Relaxed point defects in In3GaO6 (R-3)

Each is one defect in a periodic cell, named by the atoms that it adds and removes. Nearby atoms may have rearranged, and its site needn't be the most stable one. Unless it was free, the lattice is the bulk crystal's, which may come from another functional.

O in place of one In atom (Ga8In23O49, charge -2, atomic moments summing to 0.9 μB), loosely relaxed in r2SCAN:
80
Lattice="0 0 -10.5782 -8.94 5.1615 -3.5261 8.94 5.1615 -3.5261" pbc="T T T"
O 0.574 8.869 -16.385
In -1.394 8.61 -15.452
O 2.738 7.933 -14.836
O -5.169 4.143 -13.371
O 3.795 4.178 -13.361
O -0.999 8.922 -13.34
O 7.252 5.087 -13.178
O 0.602 3.738 -12.896
O -1.554 5.36 -12.915
O 0.937 6.391 -12.883
In 2.296 8.069 -12.768
In -3.677 5.67 -12.732
In 5.359 5.75 -12.731
Ga -4.485 2.594 -12.32
Ga 4.464 2.599 -12.328
Ga 0.029 10.255 -12.255
In -1.372 3.449 -11.891
In -6.776 4.849 -11.922
In 2.211 4.833 -11.932
In -0.808 7.188 -11.906
O -5.402 6.51 -11.761
O 3.505 6.519 -11.823
O -2.917 7.532 -11.808
O 2.748 2.775 -11.318
O -3.477 3.97 -11.292
O 5.483 3.964 -11.284
O 0.738 8.725 -11.3
Ga -4.458 7.748 -10.574
Ga 4.456 7.749 -10.572
Ga -0.028 0.079 -10.53
O -1.003 4.01 -9.958
O 1.744 5.024 -9.889
O -7.24 4.978 -9.832
O -0.679 6.774 -9.845
O 1.079 1.142 -9.435
O -3.842 6.305 -9.329
O 5.062 6.316 -9.302
O 2.95 7.944 -9.329
In 2.175 2.887 -9.225
In -2.978 4.268 -9.193
In 5.86 4.32 -9.234
In 0.826 8.258 -9.224
Ga 0.012 5.139 -8.819
In -5.827 6.011 -8.413
In 3.058 5.96 -8.391
In -2.251 7.423 -8.383
O -0.923 9.099 -8.373
O -5.067 4.037 -8.287
O 3.9 3.992 -8.315
O -3.009 2.389 -8.237
O 0.937 3.809 -7.751
O 7.238 5.367 -7.763
O 1.018 6.606 -7.793
O -1.67 5.375 -7.745
O -1.177 1.193 -7.54
O -0.681 1.566 -6.276
O 3.447 6.349 -6.325
O -5.507 6.368 -6.336
O -2.807 7.502 -6.318
O 2.96 2.795 -5.785
In 0.841 3.154 -5.815
O -3.541 3.825 -5.773
O 5.411 3.827 -5.807
In -2.213 5.493 -5.704
In 6.746 5.493 -5.657
In 1.371 6.907 -5.724
In -5.313 4.665 -4.852
In -2.339 2.276 -4.798
O -0.934 3.893 -4.801
In 3.664 4.664 -4.841
O -7.415 4.962 -4.806
O 1.538 4.977 -4.759
O -0.609 6.583 -4.762
O 0.982 1.422 -4.306
O 5.129 6.204 -4.258
O -3.81 6.173 -4.23
Ga -0.001 5.148 -3.541
O -2.764 2.407 -2.76
In 1.378 1.743 -2.206
O -0.58 1.464 -1.27

O in place of one In atom (Ga8In23O49, charge -4, atomic moments summing to 0.9 μB), loosely relaxed in r2SCAN:
80
Lattice="0 0 -10.5782 -8.94 5.1615 -3.5261 8.94 5.1615 -3.5261" pbc="T T T"
O 0.56 8.797 -16.433
In -1.401 8.549 -15.459
O 2.756 7.997 -14.862
Ga 0.007 5.154 -14.096
Ga 8.863 5.185 -14.077
O -1.079 8.858 -13.368
O 7.298 5.122 -13.034
O -1.597 5.345 -12.958
O 0.569 3.692 -12.882
In -3.71 5.634 -12.784
In 5.34 5.696 -12.805
In 2.215 8.02 -12.813
O 0.822 6.404 -12.687
Ga -0.069 10.28 -12.329
In -1.41 3.412 -11.973
In -6.814 4.81 -11.96
In 2.213 4.799 -12.042
O 3.484 6.461 -11.915
In -0.913 7.209 -11.893
O -5.448 6.468 -11.815
O -3.008 7.483 -11.824
O 2.741 2.738 -11.376
O -3.504 3.931 -11.35
O 5.452 3.912 -11.298
O 0.657 8.76 -11.323
Ga -4.544 7.664 -10.574
Ga 4.443 7.672 -10.633
O -1.069 4.06 -10.066
O -7.307 4.934 -9.875
O 1.736 4.991 -9.942
O -0.776 6.794 -9.856
O 1.067 1.09 -9.507
O 2.93 7.923 -9.406
In 2.161 2.854 -9.314
O -3.872 6.223 -9.348
O 4.992 6.259 -9.34
In 0.774 8.275 -9.28
In -3.014 4.201 -9.229
In 5.777 4.273 -9.248
Ga -0.023 5.14 -8.902
In -5.891 5.903 -8.395
In 2.994 5.936 -8.39
In -2.311 7.378 -8.401
O -3.033 2.332 -8.296
O 3.819 3.941 -8.314
O -5.124 3.963 -8.326
O -1.004 9.092 -8.35
O 0.667 3.556 -8.009
O 0.961 6.649 -7.917
O -1.693 5.33 -7.78
O 7.116 5.219 -7.749
O 3.509 6.459 -6.396
O 1.612 4.743 -6.33
O -5.49 6.288 -6.336
O -2.768 7.456 -6.329
O -0.789 1.448 -6.223
In 0.694 2.89 -5.988
O 2.886 2.609 -5.793
O -3.516 3.765 -5.822
O 5.316 3.759 -5.822
In 1.373 6.823 -5.754
In -2.168 5.423 -5.719
In 6.672 5.461 -5.702
Ga -4.465 7.705 -5.322
Ga 4.448 7.749 -5.324
In -2.275 2.192 -4.916
In -5.306 4.595 -4.914
In 3.534 4.598 -4.948
O -0.855 3.908 -4.799
O -7.439 4.912 -4.825
O -0.597 6.552 -4.77
O -3.794 6.131 -4.278
O 5.118 6.16 -4.32
O 0.992 1.32 -4.238
O 1.804 5.387 -4.113
O -2.742 2.397 -2.855
O -5.182 4.152 -2.856
O 3.87 4.07 -2.847
In 1.352 1.689 -2.202
O -0.631 1.416 -1.282

Ga in place of one O atom (Ga9In24O47, charge +3), loosely relaxed in r2SCAN:
80
Lattice="0 0 -10.5782 -8.94 5.1615 -3.5261 8.94 5.1615 -3.5261" pbc="T T T"
O 0.575 8.855 -16.333
Ga 4.439 7.739 -15.829
In -1.433 8.425 -15.482
O 2.749 7.915 -14.807
O -1.043 9.304 -13.496
O -5.216 4.145 -13.372
O 3.747 4.142 -13.356
O -1.573 5.379 -12.993
O 0.551 3.706 -12.89
O 0.929 6.355 -12.867
In -3.707 5.68 -12.807
In 2.302 8.021 -12.75
In 5.242 5.639 -12.741
O 7.441 5.376 -12.561
In -1.451 3.482 -12.06
Ga 0.099 10.195 -12.059
In 2.177 4.816 -11.891
In -6.727 4.816 -11.848
O -5.4 6.519 -11.783
O 3.541 6.504 -11.779
In -0.807 7.032 -11.812
O -2.873 7.514 -11.82
O -0.655 1.517 -11.505
O 2.734 2.759 -11.305
O 5.484 3.909 -11.287
O -3.491 3.989 -11.336
O 0.672 8.605 -11.291
Ga -4.454 7.729 -10.547
O -1.036 4.107 -10.067
O -7.257 4.962 -9.767
O 1.727 4.979 -9.809
O -0.696 6.8 -9.752
O 1.033 1.17 -9.388
O 5.147 6.282 -9.397
In -3.127 4.359 -9.264
O -3.893 6.328 -9.322
O 2.95 7.924 -9.329
In -0.743 2.303 -9.189
In 2.346 2.902 -9.231
In 5.799 4.248 -9.187
In 0.828 8.225 -9.187
Ga 0.013 5.227 -8.769
O -2.815 2.373 -8.364
In -5.849 6.013 -8.387
In 3.109 6.013 -8.375
In -2.293 7.424 -8.367
O -5.045 3.998 -8.29
O 3.896 4.015 -8.246
O -0.961 9.13 -8.198
O 0.601 3.494 -7.883
O -1.721 5.331 -7.797
O 7.287 5.39 -7.732
O 1.036 6.543 -7.744
Ga -1.245 0.826 -7.123
Ga -4.456 2.592 -7.062
Ga 0.104 10.214 -7.021
O -5.551 6.349 -6.328
O 3.48 6.344 -6.298
O -2.795 7.53 -6.327
O 2.921 2.779 -5.826
In 0.836 3.122 -5.804
O -3.545 3.777 -5.802
O 5.431 3.81 -5.813
In -2.216 5.432 -5.749
In 1.412 6.888 -5.69
In 6.748 5.493 -5.615
Ga -4.507 7.718 -5.295
In -5.31 4.638 -4.868
In 3.664 4.629 -4.853
In -2.359 2.271 -4.763
O -0.931 3.819 -4.847
O 1.532 4.93 -4.793
O -7.446 4.953 -4.836
O -0.597 6.518 -4.794
O 0.929 1.431 -4.294
O -3.803 6.144 -4.293
O 5.176 6.15 -4.208
Ga 0.023 5.122 -3.573
O -2.78 2.361 -2.745
In 1.356 1.758 -2.166

Ga in place of one O atom (Ga9In24O47, charge +5), loosely relaxed in r2SCAN:
80
Lattice="0 0 -10.5782 -8.94 5.1615 -3.5261 8.94 5.1615 -3.5261" pbc="T T T"
O 0.427 8.993 -16.323
In -1.364 8.396 -15.354
O 2.661 7.881 -14.843
Ga -0.021 5.137 -14.054
O -5.238 4.157 -13.366
O -1.038 8.88 -13.356
O 3.657 4.031 -13.25
O -1.625 5.385 -12.927
In -3.761 5.733 -12.798
In 5.106 5.662 -12.75
O 0.894 6.307 -12.805
In 2.213 8.034 -12.753
O 0.482 3.603 -12.647
Ga -0.018 10.259 -12.333
In -1.691 3.44 -12.175
In -6.779 4.79 -11.883
In -0.86 7.181 -11.875
In 2.159 4.845 -11.836
O -5.496 6.494 -11.762
O 3.457 6.509 -11.773
O -2.974 7.518 -11.833
O 5.622 4.041 -11.455
O -3.559 3.944 -11.326
O 0.669 8.703 -11.316
O 2.312 2.661 -11.059
Ga 0.444 2.727 -10.742
Ga 4.435 7.732 -10.572
Ga -4.391 7.731 -10.516
O -0.901 3.731 -9.981
O -7.262 4.93 -9.852
O 1.702 4.937 -9.752
O -0.701 6.721 -9.8
O 0.597 1.314 -9.356
O -3.851 6.262 -9.355
O 5.054 6.283 -9.401
In -3.139 4.271 -9.286
In 5.872 4.319 -9.254
O 2.943 7.952 -9.316
In 0.828 8.231 -9.275
In 2.37 2.991 -8.877
Ga 0.031 5.234 -8.739
In -5.826 5.948 -8.483
O -2.917 2.254 -8.413
In -2.241 7.346 -8.396
O -5.05 3.953 -8.317
In 3.136 6.059 -8.332
O -0.957 9.115 -8.258
O 3.984 4.076 -8.182
In -0.889 2.262 -8.148
O -1.71 5.165 -7.831
O 7.226 5.306 -7.759
O 0.678 3.63 -7.683
O 1.02 6.606 -7.742
Ga 0.116 10.209 -7.16
O -5.436 6.349 -6.366
O -0.721 1.542 -6.252
O -2.639 7.486 -6.345
O 3.416 6.276 -6.246
O 2.93 2.754 -5.847
O -3.506 3.763 -5.833
O 5.42 3.733 -5.712
In -2.154 5.377 -5.734
In 6.691 5.41 -5.715
In 1.37 6.817 -5.676
In 0.814 3.069 -5.602
Ga -4.33 7.682 -5.46
Ga 4.353 7.69 -5.27
In -2.31 2.185 -4.857
In -5.253 4.626 -4.868
In 3.632 4.557 -4.822
O -7.384 4.968 -4.826
O -0.554 6.488 -4.791
O -0.966 3.851 -4.636
O 1.533 4.868 -4.63
O 1.035 1.326 -4.32
O -3.804 6.222 -4.294
O 5.158 6.079 -4.191
O -2.909 2.265 -2.809
In 1.483 1.654 -2.38
O -0.633 1.444 -1.116

Ga in place of one O atom (Ga9In24O47, charge -1), loosely relaxed in r2SCAN:
80
Lattice="0 0 -10.5782 -8.94 5.1615 -3.5261 8.94 5.1615 -3.5261" pbc="T T T"
O 0.623 8.894 -16.307
In -1.438 8.497 -15.344
O 5.129 6.223 -14.79
O 2.797 7.953 -14.842
O 3.812 4.143 -13.386
O -5.204 4.191 -13.387
O -1.037 8.94 -13.309
O 0.756 3.888 -13.17
O -1.572 5.591 -13.107
O 0.944 6.475 -12.921
In -3.745 5.787 -12.811
In 2.295 8.079 -12.779
O 7.397 5.257 -12.676
In 5.281 5.63 -12.73
Ga -4.453 2.619 -12.344
In -1.417 3.711 -12.315
Ga -0.002 10.308 -12.261
In 2.185 4.843 -11.955
In -6.731 4.84 -11.907
In -0.819 7.244 -11.916
O 3.51 6.496 -11.807
O -5.506 6.56 -11.815
O -2.972 7.541 -11.774
O -3.438 4.098 -11.402
O 2.819 2.805 -11.298
O 0.709 8.736 -11.303
O 5.462 3.913 -11.249
Ga -0.393 1.975 -11.013
Ga 4.468 7.725 -10.584
O -7.251 4.985 -9.853
O 1.685 4.951 -9.862
O -0.707 6.59 -9.907
O -1.014 3.542 -9.792
O 0.819 1.343 -9.479
O -3.906 6.266 -9.387
O 2.938 7.916 -9.365
In -3.085 4.24 -9.312
O 5.075 6.288 -9.345
In 0.821 8.15 -9.291
In 2.274 2.947 -9.245
In 5.849 4.322 -9.18
Ga 0 5.083 -8.801
In -5.844 5.984 -8.404
In 3.103 5.997 -8.404
In -2.329 7.307 -8.416
O -2.957 2.331 -8.268
O -5.041 3.994 -8.31
O 3.869 4.025 -8.25
O -0.93 8.83 -8.287
In -0.861 1.986 -8.198
O -1.732 5.252 -7.832
O 1.026 6.504 -7.817
O 0.697 3.534 -7.739
O 7.244 5.334 -7.672
Ga 4.45 2.605 -7.016
Ga -0.093 9.995 -7.048
O 3.513 6.407 -6.36
O -5.491 6.334 -6.333
O -2.779 7.516 -6.33
O -0.709 1.546 -6.204
O 2.951 2.79 -5.772
O -3.544 3.78 -5.811
O 5.432 3.815 -5.777
In 1.459 6.947 -5.797
In 0.838 3.106 -5.655
In -2.218 5.453 -5.745
In 6.808 5.49 -5.548
Ga -4.464 7.73 -5.299
In -5.331 4.627 -4.884
In 3.685 4.683 -4.867
O 1.584 5.029 -4.909
O -0.553 6.605 -4.915
In -2.293 2.234 -4.848
O -0.95 3.951 -4.776
O -7.478 4.871 -4.782
O 1.038 1.372 -4.26
O -3.803 6.15 -4.296
Ga 0.098 5.304 -3.668
O -2.785 2.406 -2.823
In 1.448 1.789 -2.224

Ga in place of one O atom (Ga9In24O47, charge +4, atomic moments summing to 0.6 μB), loosely relaxed in r2SCAN:
80
Lattice="0 0 -10.5782 -8.94 5.1615 -3.5261 8.94 5.1615 -3.5261" pbc="T T T"
O 0.481 8.97 -16.342
In -1.388 8.486 -15.394
O 2.67 7.884 -14.836
Ga -0.026 5.162 -14.063
O -5.227 4.15 -13.361
O -1.042 8.887 -13.357
O 3.675 4.036 -13.274
O -1.619 5.394 -12.925
In -3.755 5.735 -12.797
O 0.908 6.311 -12.805
In 2.233 8.029 -12.753
O 0.495 3.615 -12.654
In 5.223 5.624 -12.737
Ga -0.021 10.257 -12.336
In -1.681 3.451 -12.168
In -6.767 4.79 -11.888
In 2.201 4.848 -11.857
In -0.853 7.189 -11.883
O -5.485 6.495 -11.751
O 3.51 6.496 -11.81
O -2.971 7.511 -11.811
O 5.511 3.945 -11.364
O -3.552 3.957 -11.318
O 0.678 8.704 -11.319
O 2.341 2.668 -11.08
Ga 0.468 2.744 -10.756
Ga 4.445 7.722 -10.58
Ga -4.397 7.731 -10.503
O -0.897 3.721 -9.99
O -7.262 4.933 -9.856
O 1.706 4.932 -9.765
O -0.7 6.711 -9.811
O 0.667 1.315 -9.381
O 5.052 6.279 -9.386
In -3.136 4.278 -9.27
O -3.86 6.265 -9.34
O 2.939 7.94 -9.33
In 0.824 8.222 -9.276
In 5.863 4.305 -9.235
In 2.374 2.986 -8.887
Ga 0.021 5.212 -8.745
In -5.838 5.953 -8.477
O -2.924 2.309 -8.378
In -2.244 7.349 -8.39
O -5.063 3.964 -8.306
In 3.129 6.054 -8.331
O -0.956 9.106 -8.281
In -0.885 2.151 -8.186
O 3.973 4.073 -8.161
O -1.712 5.196 -7.826
O 0.653 3.597 -7.707
O 7.223 5.306 -7.749
O 1.013 6.587 -7.748
Ga 0.088 10.203 -7.148
O -5.455 6.34 -6.359
O -2.674 7.49 -6.341
O -0.722 1.541 -6.244
O 3.408 6.288 -6.249
O 2.92 2.762 -5.839
O -3.51 3.764 -5.83
O 5.412 3.737 -5.706
In -2.164 5.398 -5.723
In 6.681 5.419 -5.705
In 1.355 6.837 -5.677
In 0.8 3.079 -5.622
Ga -4.363 7.674 -5.429
Ga 4.357 7.691 -5.26
In -2.31 2.192 -4.859
In -5.262 4.611 -4.867
In 3.625 4.574 -4.811
O -7.394 4.952 -4.819
O -0.579 6.536 -4.777
O 1.516 4.885 -4.65
O -0.969 3.867 -4.639
O 1.024 1.333 -4.327
O -3.82 6.187 -4.291
O 5.149 6.097 -4.2
O -2.901 2.281 -2.81
In 1.462 1.636 -2.381
O -0.614 1.453 -1.13

In in place of one O atom (Ga8In25O47, charge +1), loosely relaxed in r2SCAN:
80
Lattice="0 0 -10.5782 -8.94 5.1615 -3.5261 8.94 5.1615 -3.5261" pbc="T T T"
O 0.659 8.805 -16.166
In -1.424 8.497 -15.382
O 2.822 7.885 -14.814
O 3.751 4.138 -13.372
O -5.208 4.171 -13.397
O -1.031 8.961 -13.356
O -1.614 5.641 -13.121
O 0.497 3.759 -12.872
O 7.468 5.329 -12.934
In -3.791 5.846 -12.85
O 0.936 6.39 -12.875
In 5.269 5.636 -12.762
In 2.303 8.042 -12.76
In -1.594 3.807 -12.276
Ga 0.026 10.295 -12.274
In 2.163 4.835 -11.915
In -0.833 7.274 -11.927
In -6.657 4.805 -11.833
O 3.533 6.487 -11.804
O -5.504 6.569 -11.807
O -2.973 7.565 -11.798
O -3.521 4.107 -11.395
O 2.743 2.775 -11.312
O 5.495 3.961 -11.324
O 0.715 8.728 -11.328
In -0.696 1.851 -10.87
Ga 4.493 7.725 -10.6
O -1.014 3.794 -10.036
O -0.706 6.719 -9.869
O -7.222 4.969 -9.822
O 1.691 4.981 -9.832
O 0.866 1.229 -9.424
O -3.886 6.295 -9.378
O 5.088 6.306 -9.357
O 2.958 7.934 -9.367
In -3.093 4.294 -9.298
In 0.846 8.181 -9.32
In 2.26 2.945 -9.229
In 5.837 4.327 -9.234
Ga 0.001 5.154 -8.819
In -5.821 5.983 -8.409
In 3.109 6.015 -8.4
In -2.284 7.369 -8.419
O -2.89 2.335 -8.332
O -5.021 3.983 -8.312
O 3.869 4.031 -8.277
O -0.923 9.09 -8.323
In -0.831 1.958 -8.11
O -1.711 5.281 -7.851
O 0.626 3.532 -7.787
O 1.016 6.563 -7.785
O 7.235 5.327 -7.735
Ga 4.451 2.602 -7.036
Ga 0.179 9.836 -6.976
O -2.74 7.554 -6.354
O -5.476 6.331 -6.337
O 3.51 6.333 -6.324
O -0.676 1.542 -6.16
O 2.941 2.789 -5.801
O -3.498 3.787 -5.845
O 5.424 3.785 -5.794
In -2.185 5.463 -5.765
In 0.842 3.097 -5.656
In 6.694 5.453 -5.734
In 1.459 6.842 -5.725
Ga -4.47 7.739 -5.331
In -2.286 2.252 -4.859
In -5.263 4.616 -4.903
In 3.683 4.631 -4.85
O -0.552 6.567 -4.891
O -7.423 4.899 -4.774
O 1.573 4.941 -4.752
O -0.941 3.931 -4.734
O -3.794 6.181 -4.329
O 5.222 6.183 -4.25
O 1.045 1.372 -4.236
Ga 0.042 5.241 -3.603
O -2.781 2.408 -2.815
In 1.457 1.741 -2.225
Ga -4.48 2.593 -1.771

In in place of one O atom (Ga8In25O47, charge +3), loosely relaxed in r2SCAN:
80
Lattice="0 0 -10.5782 -8.94 5.1615 -3.5261 8.94 5.1615 -3.5261" pbc="T T T"
O 0.594 8.859 -16.31
In -1.4 8.452 -15.43
O 5.175 6.17 -14.779
O 2.763 7.928 -14.799
O -5.199 4.16 -13.362
O -1.022 9.066 -13.353
O 3.756 4.147 -13.349
O -1.565 5.436 -13.015
O 0.568 3.73 -12.886
O 0.956 6.374 -12.859
In 5.248 5.628 -12.756
In -3.704 5.704 -12.787
O 7.45 5.37 -12.687
In 2.322 8.033 -12.742
Ga -4.496 2.596 -12.28
In -1.441 3.554 -12.084
Ga 0.111 10.191 -12.058
In 2.189 4.836 -11.882
In -0.799 7.134 -11.862
In -6.723 4.831 -11.845
O -5.413 6.529 -11.765
O 3.574 6.514 -11.767
O -2.907 7.497 -11.765
O -0.638 1.549 -11.543
O 2.754 2.78 -11.295
O -3.483 4.01 -11.319
O 5.52 3.952 -11.266
O 0.751 8.636 -11.258
Ga -4.461 7.73 -10.525
O -1.037 4.155 -10.09
O -7.249 4.971 -9.764
O 1.738 4.979 -9.798
O -0.688 6.819 -9.782
O 1.048 1.173 -9.415
In -0.716 2.305 -9.359
O 5.21 6.298 -9.41
In -3.104 4.397 -9.257
O -3.897 6.346 -9.284
O 2.979 7.924 -9.303
In 2.352 2.91 -9.221
In 0.843 8.22 -9.185
In 5.814 4.228 -9.145
Ga 0.016 5.242 -8.785
O -2.761 2.371 -8.358
In -5.846 6.022 -8.371
In 3.121 6.015 -8.365
In -2.278 7.437 -8.365
O -5.014 4.003 -8.289
O 3.898 4.031 -8.23
O -0.944 9.137 -8.227
O 0.562 3.468 -7.907
O -1.705 5.351 -7.791
O 7.286 5.413 -7.723
O 1.046 6.545 -7.744
In -1.348 1.041 -7.042
Ga -4.455 2.611 -7.047
Ga 0.102 10.19 -7.016
O -5.537 6.358 -6.316
O 3.496 6.363 -6.295
O -2.772 7.559 -6.31
O 2.918 2.791 -5.818
In 0.838 3.141 -5.797
O -3.534 3.804 -5.797
O 5.432 3.825 -5.801
In -2.201 5.469 -5.736
In 1.428 6.897 -5.693
In 6.746 5.501 -5.606
In -5.303 4.664 -4.855
O -0.925 3.853 -4.818
In 3.667 4.64 -4.849
O 1.546 4.942 -4.797
O -7.438 4.958 -4.831
O -0.569 6.534 -4.808
In -2.383 2.337 -4.685
O 0.945 1.439 -4.281
O -3.79 6.169 -4.277
Ga 0.045 5.16 -3.566
O -2.78 2.38 -2.698
In 1.373 1.773 -2.158
Ga 4.452 2.572 -1.763

In in place of one O atom (Ga8In25O47, charge +5), loosely relaxed in r2SCAN:
80
Lattice="0 0 -10.5782 -8.94 5.1615 -3.5261 8.94 5.1615 -3.5261" pbc="T T T"
O 0.597 8.87 -16.34
In -1.371 8.474 -15.5
O 2.757 7.925 -14.798
O -0.955 9.492 -13.519
O 3.75 4.129 -13.372
O -5.191 4.169 -13.357
O -1.559 5.38 -13.007
O 0.572 3.729 -12.885
In 5.159 5.638 -12.878
O 7.405 5.394 -12.799
In -3.689 5.684 -12.793
O 0.964 6.354 -12.841
In 2.309 8.033 -12.749
Ga -4.505 2.611 -12.284
Ga 0.15 10.216 -12.066
In -1.425 3.512 -12.04
In 2.188 4.819 -11.857
In -6.716 4.83 -11.826
O -5.375 6.531 -11.761
O 3.577 6.512 -11.76
In -0.762 6.96 -11.76
O -2.826 7.467 -11.761
O -0.598 1.533 -11.561
O 2.785 2.786 -11.301
O -3.476 4.008 -11.298
O 0.66 8.604 -11.295
O 5.606 4.099 -11.201
In 6.986 5.959 -10.744
Ga -4.452 7.706 -10.511
O -1.034 4.102 -10.036
O 1.713 4.926 -9.759
O -7.202 4.98 -9.744
O -0.675 6.765 -9.717
O 1.097 1.144 -9.437
O 5.306 6.335 -9.434
In -0.663 2.244 -9.306
O -3.878 6.354 -9.272
O 2.969 7.883 -9.282
In 2.38 2.881 -9.226
In -3.092 4.405 -9.245
In 0.841 8.2 -9.193
In 5.845 4.198 -8.987
Ga -0.004 5.193 -8.711
In -5.828 6.024 -8.373
O -2.729 2.385 -8.277
O -5.004 3.993 -8.296
In 3.063 5.986 -8.342
In -2.275 7.452 -8.349
O 3.908 4.033 -8.221
O -0.93 9.128 -8.245
O 0.536 3.378 -7.84
O -1.729 5.349 -7.762
O 7.307 5.505 -7.787
O 1.024 6.514 -7.714
Ga 0.142 10.193 -7.066
Ga -4.516 2.647 -7.027
O -5.542 6.357 -6.323
O 3.495 6.372 -6.31
O -2.784 7.598 -6.294
O 5.473 3.84 -5.861
O 2.953 2.802 -5.809
In 0.893 3.181 -5.767
O -3.569 3.829 -5.778
In -2.211 5.489 -5.722
In 1.428 6.908 -5.678
In 6.793 5.509 -5.623
O -0.92 3.836 -4.876
In 3.687 4.645 -4.9
O -7.428 4.948 -4.887
In -5.319 4.684 -4.835
O 1.559 4.961 -4.775
O -0.579 6.551 -4.767
In -2.428 2.423 -4.632
O 0.935 1.475 -4.329
O -3.787 6.204 -4.273
O 5.168 6.171 -4.265
Ga 0.051 5.152 -3.559
O -2.776 2.381 -2.663
In 1.372 1.782 -2.185
Ga 4.443 2.568 -1.782

In in place of one O atom (Ga8In25O47, charge +2, atomic moments summing to 0.7 μB), loosely relaxed in r2SCAN:
80
Lattice="0 0 -10.5782 -8.94 5.1615 -3.5261 8.94 5.1615 -3.5261" pbc="T T T"
O 0.665 8.812 -16.178
In -1.419 8.5 -15.387
O 2.824 7.889 -14.813
O 3.75 4.139 -13.37
O -5.209 4.175 -13.4
O -1.031 8.96 -13.36
O -1.613 5.641 -13.123
O 0.494 3.736 -12.859
O 7.465 5.342 -12.93
In -3.791 5.847 -12.851
O 0.935 6.381 -12.873
In 5.264 5.635 -12.756
In 2.3 8.038 -12.758
Ga -4.477 2.593 -12.348
In -1.59 3.812 -12.277
Ga 0.024 10.292 -12.275
In 2.163 4.836 -11.911
In -0.836 7.276 -11.93
In -6.655 4.803 -11.831
O 3.532 6.488 -11.798
O -5.507 6.566 -11.812
O -2.976 7.564 -11.8
O -3.514 4.107 -11.397
O 2.742 2.773 -11.314
O 5.499 3.961 -11.327
O 0.713 8.724 -11.33
In -0.732 1.837 -10.863
Ga 4.492 7.726 -10.595
O -1.03 3.765 -10.038
O -0.707 6.711 -9.873
O -7.222 4.967 -9.821
O 1.685 4.976 -9.831
O 0.852 1.24 -9.434
O -3.888 6.293 -9.378
O 5.085 6.309 -9.353
O 2.954 7.942 -9.357
In -3.099 4.294 -9.294
In 0.845 8.181 -9.321
In 2.256 2.943 -9.23
In 5.835 4.328 -9.236
Ga 0.001 5.155 -8.816
In -5.823 5.98 -8.413
In 3.109 6.015 -8.397
In -2.282 7.364 -8.42
O -2.887 2.335 -8.329
O -5.022 3.98 -8.311
O 3.866 4.03 -8.281
O -0.915 9.084 -8.319
In -0.832 1.963 -8.102
O -1.711 5.278 -7.853
O 0.622 3.531 -7.787
O 1.02 6.563 -7.786
O 7.23 5.324 -7.741
Ga 4.449 2.601 -7.037
Ga 0.19 9.848 -6.982
O -2.734 7.552 -6.353
O -5.464 6.333 -6.344
O 3.511 6.333 -6.319
O -0.673 1.545 -6.155
O 2.937 2.786 -5.802
O -3.496 3.789 -5.843
O 5.42 3.779 -5.789
In -2.181 5.464 -5.763
In 0.843 3.098 -5.655
In 6.691 5.44 -5.743
In 1.461 6.844 -5.725
Ga -4.46 7.74 -5.331
In -2.286 2.253 -4.854
In -5.262 4.622 -4.904
O -0.547 6.571 -4.893
In 3.682 4.63 -4.848
O -7.429 4.939 -4.792
O 1.575 4.942 -4.751
O -0.938 3.933 -4.734
O -3.793 6.182 -4.328
O 1.044 1.37 -4.23
O 5.231 6.183 -4.245
Ga 0.044 5.241 -3.607
O -2.77 2.407 -2.806
In 1.483 1.759 -2.235

In in place of one O atom (Ga8In25O47, charge +4, atomic moments summing to 0.7 μB), loosely relaxed in r2SCAN:
80
Lattice="0 0 -10.5782 -8.94 5.1615 -3.5261 8.94 5.1615 -3.5261" pbc="T T T"
O 0.595 8.868 -16.321
In -1.396 8.471 -15.468
O 5.174 6.168 -14.79
O 2.757 7.93 -14.793
O -1.025 9.329 -13.46
O 3.744 4.14 -13.356
O -5.199 4.16 -13.358
O -1.567 5.406 -13.011
O 0.565 3.726 -12.886
In 5.213 5.62 -12.786
In -3.701 5.693 -12.789
O 0.951 6.365 -12.848
O 7.428 5.391 -12.704
In 2.314 8.031 -12.742
Ga -4.502 2.6 -12.269
In -1.434 3.534 -12.06
Ga 0.124 10.2 -12.057
In 2.187 4.825 -11.872
In -6.72 4.833 -11.836
O -5.395 6.537 -11.763
O 3.567 6.511 -11.758
In -0.786 7.026 -11.79
O -2.862 7.491 -11.772
O -0.618 1.535 -11.551
O 2.757 2.777 -11.298
O -3.48 4.012 -11.31
O 5.524 3.964 -11.263
O 0.692 8.607 -11.278
Ga -4.45 7.727 -10.523
O -1.032 4.135 -10.069
O -7.239 4.979 -9.756
O 1.724 4.955 -9.777
O -0.683 6.791 -9.738
O 5.35 6.307 -9.499
O 1.075 1.159 -9.434
In -0.688 2.28 -9.354
In -3.099 4.403 -9.254
O -3.885 6.351 -9.285
O 2.991 7.883 -9.287
In 2.366 2.898 -9.227
In 0.846 8.202 -9.186
In 5.818 4.2 -9.127
Ga 0.003 5.215 -8.746
O -2.764 2.381 -8.351
In -5.833 6.029 -8.375
In -2.278 7.44 -8.354
O -5.018 4.001 -8.29
In 3.083 5.995 -8.342
O 3.912 4.043 -8.238
O -0.937 9.132 -8.231
O 0.554 3.423 -7.879
O -1.716 5.34 -7.772
O 7.296 5.464 -7.751
O 1.034 6.528 -7.723
In -1.594 1.007 -7.083
Ga -4.471 2.624 -7.048
Ga 0.133 10.188 -7.044
O -5.536 6.357 -6.321
O 3.498 6.366 -6.296
O -2.778 7.568 -6.309
O 2.937 2.802 -5.819
In 0.868 3.166 -5.781
O -3.547 3.809 -5.787
O 5.449 3.831 -5.824
In -2.207 5.483 -5.725
In 1.424 6.905 -5.678
In 6.762 5.498 -5.61
In 3.676 4.644 -4.858
O -7.43 4.944 -4.872
O -0.921 3.853 -4.843
In -5.307 4.669 -4.848
O 1.55 4.954 -4.785
O -0.577 6.551 -4.78
In -2.403 2.388 -4.642
O 0.94 1.457 -4.308
O -3.792 6.172 -4.274
Ga 0.046 5.156 -3.562
O -2.783 2.375 -2.671
In 1.38 1.776 -2.173
Ga 4.45 2.572 -1.761
